Relaxed point defects in Ba3Ag2S4 (C2/c)

Each is one defect in a periodic cell, named by the atoms that it adds and removes. Nearby atoms may have rearranged, and its site needn't be the most stable one. Unless it was free, the lattice is the bulk crystal's, which may come from another functional.

One S vacancy (Ag16Ba24S31), relaxed in r2SCAN:
71
Lattice="0.4933 -10.3248 -7.6433 0 20.6496 0 13.3732 -10.3248 -8.5178" pbc="T T T"
Ba 13.706 -16.439 -14.147
Ba 11.837 -11.477 -13.299
Ba 11.821 -1.171 -13.254
S 11.464 -4.35 -12.959
S 11.459 -14.641 -12.92
Ag 9.648 -8.917 -12.571
Ag 9.654 1.416 -12.546
S 12.528 1.785 -12.464
S 12.514 -8.553 -12.391
S 8.336 -6.904 -11.824
S 8.31 3.409 -11.811
Ag 11.121 -6.555 -11.693
Ag 11.131 3.765 -11.688
S 9.381 -11.113 -11.283
S 9.331 -0.787 -11.302
Ba 8.965 -3.961 -10.978
Ba 8.967 6.347 -10.98
Ba 7.064 -9.219 -9.973
Ba 7.049 1.095 -9.995
Ba 11.527 -9.137 -9.479
Ba 11.583 1.197 -9.469
S 11.278 -5.985 -9.097
S 11.247 4.402 -9.13
Ba 5.084 -4.139 -9.01
Ba 5.136 6.326 -9.046
S 4.786 -11.124 -8.698
Ag 9.409 -1.388 -8.738
S 4.805 -0.833 -8.659
Ag 9.4 8.923 -8.731
S 12.241 -1.75 -8.625
S 12.331 8.651 -8.562
Ag 2.972 3.757 -8.271
S 5.932 -6.984 -8.158
S 5.811 3.406 -8.157
Ag 2.512 -6.851 -8.093
S 8.08 -3.411 -8.014
S 8.075 6.928 -8.005
Ag 10.859 -3.745 -7.888
Ag 10.926 6.626 -7.891
Ag 4.14 -8.874 -7.556
S 9.111 0.82 -7.484
S 1.632 1.754 -7.525
S 9.131 11.118 -7.468
Ag 4.47 1.394 -7.437
Ba 8.758 4.002 -7.154
Ba 8.758 -6.348 -7.14
S 2.609 -4.393 -7.053
S 2.664 5.982 -7.034
Ba 2.308 -1.212 -6.733
Ba 2.385 9.102 -6.651
Ba 6.83 -1.114 -6.186
Ba 6.79 9.271 -6.182
Ba 0.378 4.092 -5.721
Ba 4.833 -6.411 -5.296
Ba 4.89 3.986 -5.197
S 4.583 0.795 -4.875
S 4.506 11.078 -4.87
Ag 2.772 -3.749 -4.489
S 5.548 -3.436 -4.389
Ag 2.723 6.562 -4.437
S 5.555 6.909 -4.352
S 1.39 -1.749 -3.764
S 1.38 8.582 -3.723
Ag 4.253 -1.411 -3.61
Ag 4.239 8.894 -3.545
S 2.393 4.363 -3.208
S 2.408 14.705 -3.191
Ba 2.122 1.202 -2.986
Ba 2.081 11.508 -2.857
Ba 0.125 6.245 -1.916
Ba 0.149 16.634 -1.895
